Relaxed surfaces of Zn2HgCdMg2As4 (I41cd)

Miller indices refer to the conventional cell with roughly a = 12.2 Å, c = 24.9 Å. A slab's termination, or an adsorbate's site, needn't be the most stable one. Unless it was free, the lattice is the bulk crystal's, which may come from another functional.

A (112) slab (64 As, 16 Cd, 16 Hg, 32 Mg and 32 Zn atoms), relaxed in r2SCAN with the first 70 atoms held:
160
Lattice="15.1566 0 0 0 17.2833 0 0 0 27.1407" pbc="T T F"
Cd 13.607 2.052 10.778
Mg 10.081 4.265 10.765
Mg 2.503 8.698 10.765
Cd 6.029 10.91 10.778
Hg 3.205 12.995 10.921
Hg 10.784 17.25 10.921
As 15.141 4.343 11.726
As 7.562 8.62 11.726
As 11.255 14.815 11.74
As 3.676 15.431 11.74
As 7.516 0.022 11.793
As 15.109 0 11.754
As 7.531 4.321 11.754
As 15.109 8.642 11.754
As 15.094 12.941 11.793
As 7.531 12.962 11.754
As 3.732 1.877 11.914
As 11.311 11.085 11.914
As 11.227 2.298 12.034
As 3.515 6.507 11.972
As 11.093 6.456 11.972
As 3.649 10.665 12.034
Cd 4.89 4.266 12.419
Zn 1.066 6.451 12.412
Zn 8.645 6.512 12.412
Cd 12.469 8.697 12.419
Zn 8.537 2.13 12.567
Mg 1.243 2.267 12.581
Mg 8.821 10.696 12.581
Zn 0.959 10.833 12.567
Mg 12.754 4.556 12.666
Mg 5.176 8.406 12.666
Mg 1.179 15.017 12.673
Mg 8.757 15.229 12.673
Zn 5.364 0.278 12.851
Zn 12.943 12.685 12.851
Zn 14.92 0.094 14.289
Zn 7.342 12.868 14.289
Mg 4.039 15.054 14.303
Mg 11.617 15.191 14.303
Zn 11.856 2.137 14.417
Zn 4.278 10.826 14.417
Mg 7.497 4.377 14.489
Mg 15.075 8.586 14.489
Mg 3.771 2.229 14.69
Mg 11.349 10.734 14.69
Zn 3.961 6.458 14.874
Zn 11.539 6.505 14.874
As 8.981 2.186 15.015
As 1.403 10.776 15.015
Hg 0.31 4.288 15.093
As 9.087 6.344 15.118
As 1.508 6.618 15.118
Hg 7.889 8.675 15.093
As 1.242 1.852 15.247
As 8.82 11.11 15.247
As 9.003 14.84 15.239
As 1.425 15.406 15.239
As 5.117 0 15.338
As 12.666 0.041 15.291
As 12.695 4.321 15.338
As 5.063 4.362 15.327
As 5.117 8.642 15.338
As 12.641 8.601 15.327
As 5.088 12.922 15.291
As 12.695 12.962 15.338
Cd 2.303 13.018 16.147
Cd 9.882 17.228 16.147
Mg 10.212 4.086 16.328
Mg 2.634 8.877 16.328
Mg 8.673 6.388 7.286
Mg 1.095 6.574 7.286
Mg 12.442 13.017 7.585
Mg 4.864 17.229 7.585
As 6.492 2.079 7.715
As 14.07 10.883 7.715
As 2.263 4.44 7.943
As 9.841 8.523 7.943
Hg 12.802 0.028 7.968
Zn 9.163 2.043 7.972
Mg 1.141 2.158 7.981
Zn 12.32 4.277 8.025
Zn 4.741 8.686 8.025
Mg 8.72 10.804 7.981
Zn 1.585 10.919 7.972
Hg 5.224 12.935 7.968
Zn 8.873 15.047 7.984
As 14.016 15.002 7.951
Zn 1.295 15.199 7.984
As 6.438 15.243 7.951
As 13.754 2.382 8.127
As 9.906 4.274 8.115
As 13.781 6.263 8.087
As 6.203 6.699 8.087
As 2.328 8.689 8.115
As 6.176 10.58 8.127
As 9.986 12.966 8.179
As 2.408 17.28 8.179
As 2.531 13.091 8.264
As 10.109 17.155 8.264
Cd 7.022 4.389 9.111
Cd 14.6 8.574 9.111
Mg 7.589 0.099 9.221
Mg 0.011 12.863 9.221
Zn 0.216 4.799 9.356
Hg 3.964 5.695 9.422
Hg 11.542 7.267 9.422
Zn 7.794 8.164 9.356
Hg 4.953 2.159 9.736
Hg 12.531 10.803 9.736
Zn 9.812 13.138 10.599
Cd 6.069 14.977 10.61
Cd 13.647 15.269 10.61
Zn 2.233 17.107 10.599
Zn 10.424 13.212 16.442
Zn 2.846 17.034 16.442
Hg 6.887 1.921 16.629
Hg 14.466 11.042 16.629
Hg 14.392 14.729 16.563
Hg 6.813 15.516 16.563
Zn 4.873 4.728 17.683
Cd 1.094 6.17 17.725
Cd 8.672 6.793 17.725
Zn 12.451 8.234 17.683
Mg 12.84 0.125 17.815
Cd 1.005 2.487 17.847
Cd 8.583 10.475 17.847
Mg 5.262 12.838 17.815
Hg 13.561 4.363 17.915
Hg 5.983 8.599 17.915
As 2.714 13.031 18.844
As 10.292 17.214 18.844
As 2.634 0.016 18.883
As 2.698 4.362 18.94
As 10.277 8.601 18.94
As 10.212 12.947 18.883
As 10.219 4.264 18.983
As 2.641 8.699 18.983
As 6.351 6.181 19.079
As 13.93 6.781 19.079
Zn 11.378 15.042 19.106
As 6.233 15.068 19.144
Zn 3.799 15.204 19.106
As 13.812 15.178 19.144
Mg 3.968 2.128 19.249
Zn 11.307 2.122 19.175
As 6.483 2.231 19.221
Zn 7.842 4.165 19.218
Zn 0.264 8.798 19.218
As 14.061 10.732 19.221
Zn 3.729 10.841 19.175
Mg 11.547 10.835 19.249
As 13.851 2.099 19.324
As 6.273 10.863 19.324
Cd 0.142 13.005 19.258
Cd 7.72 17.24 19.258
Mg 7.765 13.05 19.515
Mg 0.187 17.196 19.515
Mg 11.439 6.401 19.649
Mg 3.86 6.562 19.649

A (110) slab (64 As, 16 Cd, 16 Hg, 32 Mg and 32 Zn atoms), relaxed in r2SCAN with the first 100 atoms held:
160
Lattice="15.1566 0 0 -5.3024 14.1988 0 0 0 32.2799" pbc="T T F"
Hg 9.167 9.456 11.441
As 3.518 10.738 11.511
As 6.008 14.071 11.536
Cd 6.029 1.008 11.711
Mg 6.17 6.305 11.713
As 0.998 6.852 11.682
As -1.248 3.871 11.793
Mg 8.698 4.196 11.751
Zn 1.626 4.469 11.843
Zn -1.693 6.319 11.85
As -3.899 10.971 11.845
Zn -1.025 11.568 11.796
Zn -4.344 13.419 11.789
Cd 3.378 8.108 11.927
Mg 6.047 11.296 11.888
Mg 3.519 13.405 11.925
As -1.653 13.951 11.956
As 6.169 3.639 12.127
As 8.659 6.972 12.103
Hg 11.818 2.357 12.198
Zn 10.291 6.035 13.702
Mg -2.668 9.658 13.744
Mg 2.503 1.022 13.923
As 2.437 3.595 13.939
Zn 4.69 4.597 13.885
Hg 2.586 10.893 13.947
Cd 7.166 13.566 13.925
As 15.109 0.033 13.98
As 7.562 0.061 14.001
Cd -0.348 2.739 14.035
As 10.044 3.548 13.98
As 4.88 7.132 13.98
As 12.443 7.093 13.958
Hg 0.554 7.965 14.013
As -0.186 10.648 13.98
As 7.339 10.659 14.02
Mg 9.773 11.496 14.036
Zn 7.189 8.197 14.074
Mg -0.127 13.32 14.215
Zn 7.801 2.447 14.258
Hg 11.781 2.303 15.761
As 8.603 7.147 15.832
As 6.352 3.648 15.857
Mg -1.472 6.213 16.034
Cd 3.441 8.198 16.032
As -3.794 10.867 16.003
Mg 1.388 4.583 16.072
Zn 6.237 11.112 16.116
Zn 3.342 13.574 16.109
As -1.787 14.014 16.114
Mg 8.966 4.583 16.208
Mg 6.106 6.213 16.246
Cd 11.019 8.198 16.248
Zn -1.342 11.112 16.163
Zn -4.236 13.574 16.171
As 5.791 14.014 16.166
As 3.784 10.867 16.277
As -1.226 3.648 16.423
As 1.025 7.147 16.448
Hg 4.203 2.303 16.519
Zn 0.223 2.447 18.022
Mg 7.452 13.32 18.065
Cd 7.23 2.739 18.245
Zn -0.389 8.197 18.206
Mg 2.194 11.496 18.244
As 7.531 0.033 18.3
As -0.016 0.061 18.279
As 2.466 3.548 18.3
As 10.015 3.595 18.341
As 4.864 7.093 18.322
As 12.458 7.132 18.3
Hg 8.133 7.965 18.267
As 7.393 10.648 18.3
As -0.239 10.659 18.259
Hg 10.164 10.893 18.333
Mg 10.081 1.022 18.357
Zn 12.269 4.597 18.395
Cd -0.412 13.566 18.355
Mg 4.91 9.658 18.536
Zn 2.713 6.035 18.578
Hg 4.24 2.357 20.082
As 13.747 3.639 20.152
As 1.081 6.972 20.177
As 5.925 13.951 20.324
Zn 9.205 4.469 20.437
Zn 5.886 6.319 20.43
Cd 10.956 8.108 20.353
As 3.679 10.971 20.435
Mg -1.532 11.296 20.392
Mg -4.06 13.405 20.355
As 6.33 3.871 20.486
Mg 1.12 4.196 20.529
Zn 6.553 11.568 20.484
Zn 3.235 13.419 20.491
Cd 13.607 1.008 20.569
Mg -1.408 6.305 20.567
As 8.576 6.852 20.598
As -1.57 14.071 20.744
Hg 1.589 9.456 20.839
As 11.096 10.738 20.769
As 3.571 0.061 7.003
As -3.675 10.76 6.982
As 8.63 6.626 7.21
Hg 9.797 8.886 7.223
As 6.178 3.827 7.271
Mg -1.33 11.766 7.612
Cd 5.845 1.236 7.848
Mg -4.134 13.155 7.777
Zn 8.408 4.135 8.051
Zn 6.436 6.245 8.07
Hg 3.338 0.382 9.512
Cd -3.226 9.932 9.471
As 7.493 0.006 9.635
As 10.064 3.431 9.584
As 2.364 3.622 9.615
Mg 2.528 6.107 9.592
Cd 9.738 6.74 9.625
As 4.823 7.226 9.569
As -0.196 10.718 9.638
As 7.566 10.679 9.645
Hg 5.074 3.686 9.691
As 12.478 7.137 9.673
As 9.755 14.196 9.706
Mg 12.316 4.589 9.814
Zn 5.627 9.407 9.757
Zn 9.6 1.145 9.991
Mg -0.401 8.255 10.035
Mg 0.189 2.434 10.149
Zn 1.852 11.825 10.076
Zn 7.748 13.034 10.147
Mg 7.768 2.434 22.131
Zn 0.17 13.034 22.133
Mg 7.177 8.255 22.245
Zn 9.43 11.825 22.204
Zn 2.022 1.145 22.289
Mg 4.738 4.589 22.466
Zn -1.952 9.407 22.522
As 15.071 0.006 22.645
Hg 12.652 3.686 22.589
As 4.9 7.137 22.607
As -0.013 10.679 22.635
As 7.382 10.718 22.642
As 2.177 14.196 22.574
As 2.486 3.431 22.696
As 9.942 3.622 22.665
Mg 10.107 6.107 22.688
Cd 2.16 6.74 22.655
As 12.401 7.226 22.711
Hg 10.917 0.382 22.768
Cd 4.352 9.932 22.809
Zn 0.829 4.135 24.229
Zn -1.143 6.245 24.21
Cd 13.423 1.236 24.432
Mg 3.444 13.155 24.503
Mg 6.249 11.766 24.668
As -1.4 3.827 25.009
As 1.052 6.626 25.07
Hg 2.219 8.886 25.057
As 11.149 0.061 25.277
As 3.904 10.76 25.298

A (112) slab (64 As, 16 Cd, 16 Hg, 32 Mg and 32 Zn atoms), relaxed in r2SCAN with the first 74 atoms held:
160
Lattice="15.1566 0 0 0 17.2833 0 0 0 27.3749" pbc="T T F"
Zn 11.856 2.137 10.919
Zn 4.278 10.826 10.919
Mg 7.497 4.377 10.991
Mg 15.075 8.586 10.991
Mg 3.771 2.229 11.192
Mg 11.349 10.734 11.192
Zn 3.961 6.458 11.376
Zn 11.539 6.505 11.376
As 8.981 2.186 11.517
As 1.403 10.776 11.517
Hg 0.31 4.288 11.595
As 9.087 6.344 11.62
As 1.508 6.618 11.62
Hg 7.889 8.675 11.595
As 1.242 1.852 11.749
As 8.82 11.11 11.749
As 9.003 14.84 11.741
As 1.425 15.406 11.741
As 5.117 0 11.84
As 12.666 0.041 11.793
As 12.695 4.321 11.84
As 5.063 4.362 11.829
As 5.117 8.642 11.84
As 12.641 8.601 11.829
As 5.088 12.922 11.793
As 12.695 12.962 11.84
Cd 2.303 13.018 12.649
Cd 9.882 17.228 12.649
Mg 10.212 4.086 12.83
Mg 2.634 8.877 12.83
Zn 10.452 13.24 12.942
Zn 2.874 17.005 12.942
Hg 6.891 1.782 13.031
Hg 14.47 11.181 13.031
Hg 14.432 14.744 13.085
Hg 6.854 15.501 13.085
Zn 4.913 4.415 14.291
Cd 1.165 6.373 14.289
Cd 8.743 6.59 14.289
Zn 12.491 8.547 14.291
Mg 12.733 0.056 14.366
Cd 1.102 2.269 14.38
Cd 8.68 10.694 14.38
Mg 5.154 12.906 14.366
Hg 13.435 4.354 14.522
Hg 5.857 8.609 14.522
As 6.327 6.173 15.341
As 13.906 6.79 15.341
As 10.213 12.984 15.327
As 2.635 17.262 15.327
As 10.182 0 15.355
As 2.604 4.321 15.355
As 10.167 4.299 15.394
As 10.182 8.642 15.355
As 2.589 8.663 15.394
As 2.604 12.962 15.355
As 6.383 2.444 15.516
As 13.962 10.519 15.516
As 13.878 2.023 15.636
As 6.3 10.939 15.636
As 6.166 15.097 15.573
As 13.745 15.149 15.573
Cd 7.541 0.055 16.021
Cd 15.12 12.907 16.021
Zn 11.296 15.092 16.013
Zn 3.717 15.154 16.013
Mg 3.894 2.054 16.182
Zn 11.188 2.191 16.168
Zn 3.61 10.771 16.168
Mg 11.472 10.908 16.182
Mg 11.408 6.375 16.275
Mg 3.83 6.587 16.275
Mg 7.827 13.198 16.267
Mg 0.249 17.048 16.267
Mg 10.068 4.466 7.601
Mg 2.49 8.497 7.601
Cd 6.14 15.129 7.709
Cd 13.718 15.116 7.709
Zn 2.432 0.109 7.941
As 0.032 4.472 7.889
As 7.61 8.491 7.889
Zn 10.01 12.854 7.941
As 7.517 0.11 7.994
Cd 13.887 2.182 7.957
Cd 4.987 4.318 8.022
Cd 12.565 8.644 8.022
Cd 6.309 10.781 7.957
As 15.096 12.852 7.994
Hg 10.456 0.136 8.053
Hg 2.877 12.827 8.053
As 11.196 14.962 8.122
As 3.617 15.283 8.122
As 7.594 4.377 8.26
As 0.016 8.586 8.26
As 7.608 13.015 8.279
As 0.03 17.231 8.279
As 3.88 1.952 8.448
As 11.459 11.011 8.448
As 11.364 2.44 8.476
As 3.785 10.523 8.476
As 3.581 6.409 8.554
As 11.159 6.554 8.554
Zn 1.123 6.355 9.026
Zn 8.702 6.607 9.026
Zn 8.23 2.174 9.15
Zn 0.652 10.788 9.15
Mg 1.558 2.862 9.165
Mg 13.021 4.917 9.216
Mg 5.443 8.046 9.216
Mg 9.136 10.101 9.165
Mg 1.107 14.875 9.242
Mg 8.685 15.371 9.242
Zn 5.594 0.501 9.462
Zn 13.172 12.462 9.462
Zn 14.933 0.125 10.796
Zn 7.354 12.838 10.796
Mg 4.05 15.075 10.763
Mg 11.629 15.17 10.763
Zn 7.938 4.107 16.378
Zn 0.359 8.855 16.378
Zn 2.153 3.83 17.721
Zn 9.731 9.132 17.721
Mg 14.296 6.179 17.795
Mg 6.718 6.784 17.795
Zn 14.716 2.182 17.93
Zn 7.137 10.781 17.93
Mg 2.496 13.274 18.001
Mg 10.074 16.972 18.001
Mg 6.199 1.802 18.178
Mg 13.777 11.16 18.178
Zn 14.167 15.054 18.266
Zn 6.588 15.191 18.266
As 11.522 1.95 18.739
As 3.944 11.012 18.739
As 11.72 15.091 18.668
As 4.142 15.155 18.668
As 3.746 2.333 18.872
As 7.467 4.352 18.918
As 15.045 8.61 18.918
As 11.325 10.629 18.872
As 0.146 13.034 18.948
As 7.724 17.212 18.948
As 0.082 -0.001 18.973
As 4.127 6.486 18.982
As 11.705 6.477 18.982
As 7.661 12.963 18.973
As 0.249 4.199 19.236
As 7.827 8.764 19.236
Hg 9.074 2.365 19.283
Cd 12.737 4.122 19.283
Zn 5.025 4.31 19.329
Hg 9.203 6.284 19.275
Hg 1.625 6.679 19.275
Zn 12.604 8.652 19.329
Cd 5.159 8.841 19.283
Hg 1.495 10.598 19.283
Hg 10.244 13.089 19.267
Hg 2.665 17.156 19.267
Mg 5.197 13.044 19.69
Mg 12.775 17.201 19.69

A (001) slab (32 As, 8 Cd, 8 Hg, 16 Mg and 16 Zn atoms), relaxed in r2SCAN with the first 28 atoms held:
80
Lattice="12.2211 0 0 0 12.2211 0 0 0 26.8317" pbc="T T F"
As 0 0 11.944
As 6.111 0 11.884
As 9.21 3.042 11.894
As 3.1 3.069 11.894
As 0 6.111 11.884
As 6.111 6.111 11.944
As 3.011 9.179 11.894
As 9.122 9.152 11.894
Zn 4.628 1.616 13.174
Zn 10.739 4.495 13.174
Zn 1.483 7.727 13.174
Zn 7.593 10.605 13.174
Mg 7.753 1.563 13.416
Mg 1.642 4.548 13.416
Mg 10.579 7.674 13.416
Mg 4.468 10.658 13.416
Hg 1.237 1.283 14.082
Hg 7.347 4.827 14.082
Hg 4.874 7.394 14.082
Hg 10.985 10.938 14.082
As 5.911 2.819 14.935
As 12.021 3.291 14.935
As 0.2 8.93 14.935
As 6.31 9.402 14.935
As 3.353 0.103 15.081
As 9.463 6.007 15.081
As 2.758 6.214 15.081
As 8.869 12.118 15.081
Mg 0.007 0 8.173
Mg 6.117 6.111 8.173
As 9.516 0.203 8.568
Hg 4.265 1.793 8.568
Hg 10.376 4.318 8.568
As 3.405 5.907 8.568
As 8.826 6.317 8.568
Hg 1.851 7.904 8.575
Hg 7.962 10.427 8.575
As 2.715 12.014 8.568
As 0.043 2.65 8.776
As 6.154 3.461 8.776
As 6.072 8.759 8.776
As 12.183 9.572 8.776
Cd 7.648 1.521 9.984
Cd 1.537 4.59 9.984
Cd 10.707 7.617 9.989
Cd 4.596 10.714 9.989
Mg 1.797 1.362 10.505
Mg 7.908 4.749 10.505
Mg 4.321 7.48 10.503
Mg 10.431 10.852 10.503
Zn 10.914 1.755 10.691
Zn 4.803 4.356 10.691
Zn 7.422 7.858 10.689
Zn 1.311 10.474 10.689
Cd 8.064 7.932 16.249
Cd 1.954 10.4 16.249
Cd 10.703 1.499 16.327
Cd 4.592 4.612 16.327
Mg 7.565 1.806 16.621
Mg 1.454 4.305 16.621
Zn 4.625 1.424 16.902
Zn 10.736 4.687 16.902
Mg 11.068 7.583 16.9
Zn 4.857 7.906 16.936
Zn 10.967 10.426 16.936
Mg 4.957 10.749 16.9
Zn 1.877 7.461 17.041
Zn 7.988 10.871 17.041
Zn 1.179 1.491 18.091
Zn 7.289 4.62 18.091
As 3.078 2.845 18.206
As 9.188 3.266 18.206
As 3.224 9.175 18.203
As 9.334 9.157 18.203
As 11.617 0.024 18.397
As 6.475 0.128 18.363
As 0.364 5.982 18.363
As 5.506 6.087 18.397
Mg 9.091 0.764 18.965
Mg 2.981 5.346 18.965

A (103) slab (64 As, 16 Cd, 16 Hg, 32 Mg and 32 Zn atoms), relaxed in r2SCAN with the first 88 atoms held:
160
Lattice="12.2211 0 0 -6.1106 22.1607 0 0 0 30.0993" pbc="T T F"
Zn 1.741 0.819 11.584
As 3.042 2.849 11.613
As 9.152 2.922 11.563
Zn 7.458 11.872 11.603
As 0 13.96 11.58
As 6.111 13.994 11.629
Zn -1.483 16.022 11.739
Zn 10.605 4.906 11.763
Mg 1.642 16.114 11.968
Mg 1.563 4.909 12.053
As 2.819 7.287 12.274
As 5.911 18.397 12.254
Hg 4.827 5.619 12.376
As 9.402 6.956 12.499
As -0.2 18.007 12.519
Cd -1.49 20.339 12.609
Cd 4.698 9.132 12.695
Hg 7.347 16.256 12.676
Mg -1.742 9.277 13.05
Zn 1.348 9.697 13.08
Mg -4.701 20.277 13.105
Zn 4.37 20.75 13.099
As 0 0.386 13.346
As 6.111 0.353 13.296
As -3.1 11.45 13.297
As 3.011 11.427 13.312
Zn 4.495 2.304 13.531
Mg 7.674 2.572 13.64
Zn 1.483 13.348 13.555
Mg -1.642 13.528 13.725
As -0.103 4.922 14.057
Hg 4.874 14.133 14.118
As -2.758 15.842 14.166
As 2.758 15.671 14.282
Hg 10.938 2.61 14.419
As 6.007 4.43 14.391
Cd 7.523 6.667 14.37
Cd 4.621 17.621 14.456
Mg 1.742 6.944 14.635
Mg 1.41 18.105 14.58
Zn -1.348 6.817 15.036
As 6.111 8.906 15.013
Zn -1.741 17.925 15.018
As -3.042 19.955 15.046
As 3.069 20.028 14.996
As 0 8.939 15.063
Zn 7.593 10.967 15.172
Zn 1.616 22.012 15.197
Mg 4.468 11.059 15.402
Mg -1.563 22.015 15.486
As 3.291 2.232 15.708
As 0.2 13.343 15.688
Hg 1.283 0.564 15.809
As 8.93 1.902 15.933
As 6.31 12.952 15.953
Cd 7.601 15.285 16.042
Cd 1.412 4.077 16.129
Hg -1.237 11.202 16.11
Mg 7.853 4.222 16.484
Zn 4.763 4.642 16.514
Mg -1.41 15.222 16.538
Zn 1.741 15.695 16.532
As 3.1 6.372 16.746
As 9.21 6.395 16.73
As 6.111 17.459 16.73
As 0 17.492 16.779
Zn 4.628 8.294 16.988
Zn -4.495 19.41 16.964
Mg 4.548 19.678 17.074
Mg 7.753 8.473 17.158
As 0.103 22.028 17.49
Hg 1.237 9.079 17.552
As 8.869 10.787 17.599
As 3.353 10.616 17.715
Cd 10.809 1.612 17.803
As 6.214 21.536 17.824
Cd 1.49 12.566 17.889
Hg 1.283 19.716 17.853
Mg 4.701 13.05 18.014
Mg 4.368 1.89 18.068
As 0 3.851 18.447
As 3.042 14.973 18.43
Zn 7.458 1.762 18.47
As 6.111 3.884 18.496
Zn 7.851 12.87 18.451
As -3.069 14.9 18.479
Zn -1.483 5.912 18.606
Zn 4.495 16.957 18.63
As -0.061 15.272 7.002
As 2.899 7.853 7.927
Hg -1.765 13.628 7.915
Mg 1.457 17.191 7.917
As -0.16 19.21 7.97
Zn -1.297 17.034 8.356
As 6.407 1.397 8.603
Zn 4.549 6.523 8.803
Mg 4.319 9.788 8.81
As 3.425 12.454 8.766
As 8.787 11.97 8.854
Cd 1.2 14.179 9.07
Hg -1.23 21.484 9.223
Mg 4.671 2.969 9.726
Mg 7.999 14.224 9.779
As 3.11 16.506 9.771
As 0.034 5.231 9.87
Zn 1.792 7.023 9.923
Hg 1.638 11.036 9.854
As -3.052 16.449 9.903
Zn 7.419 3.226 9.982
As 6.175 5.356 10.031
Zn 4.299 14.473 10.068
Mg -1.143 7.372 10.412
Hg 0.797 19.121 10.363
Mg -4.252 18.56 10.483
As 6.213 9.95 10.611
Zn 4.03 18.474 10.719
As -3.359 20.935 10.709
Cd -1.641 11.808 10.772
As 3.367 20.778 10.808
Cd 7.377 0.304 10.864
Hg 7.363 7.631 10.97
As -0.058 9.629 11.004
Mg 4.463 11.889 11.229
Mg 10.608 0.871 11.282
Mg 1.626 6.092 18.826
Mg -4.417 17.056 18.765
As 6.11 8.113 19.119
Cd -1.294 10.351 19.214
Hg -1.189 17.729 19.278
As -3.386 19.32 19.254
Zn -4.221 21.616 19.414
As -0.263 7.932 19.47
As 3.339 18.96 19.512
Hg 7.608 6.024 19.609
Cd -1.167 20.979 19.64
Mg 7.196 10.371 19.68
Mg 4.244 21.338 19.718
Zn 4.309 10.835 20.026
Zn 1.802 3.471 20.063
As -0.059 12.546 20.113
As 9.2 1.381 20.22
Zn -1.376 14.735 20.162
As 2.94 1.374 20.276
As 6.083 12.561 20.269
Mg 1.425 14.964 20.342
Mg 10.49 3.578 20.366
Cd 4.079 7.651 20.539
Cd 1.134 18.761 21.031
Hg 4.947 4.07 21.129
Zn 1.534 11.141 21.087
As 2.654 5.5 21.251
As 9.633 5.82 21.25
Mg 1.381 7.899 21.461
As -0.305 16.495 21.483
Zn 7.33 0.891 21.7
As 3.161 9.781 22.032
As 0.03 20.946 22.011
Mg 4.579 0.816 22.132
Cd 8.016 4.048 22.137
As 6.106 2.686 23.077
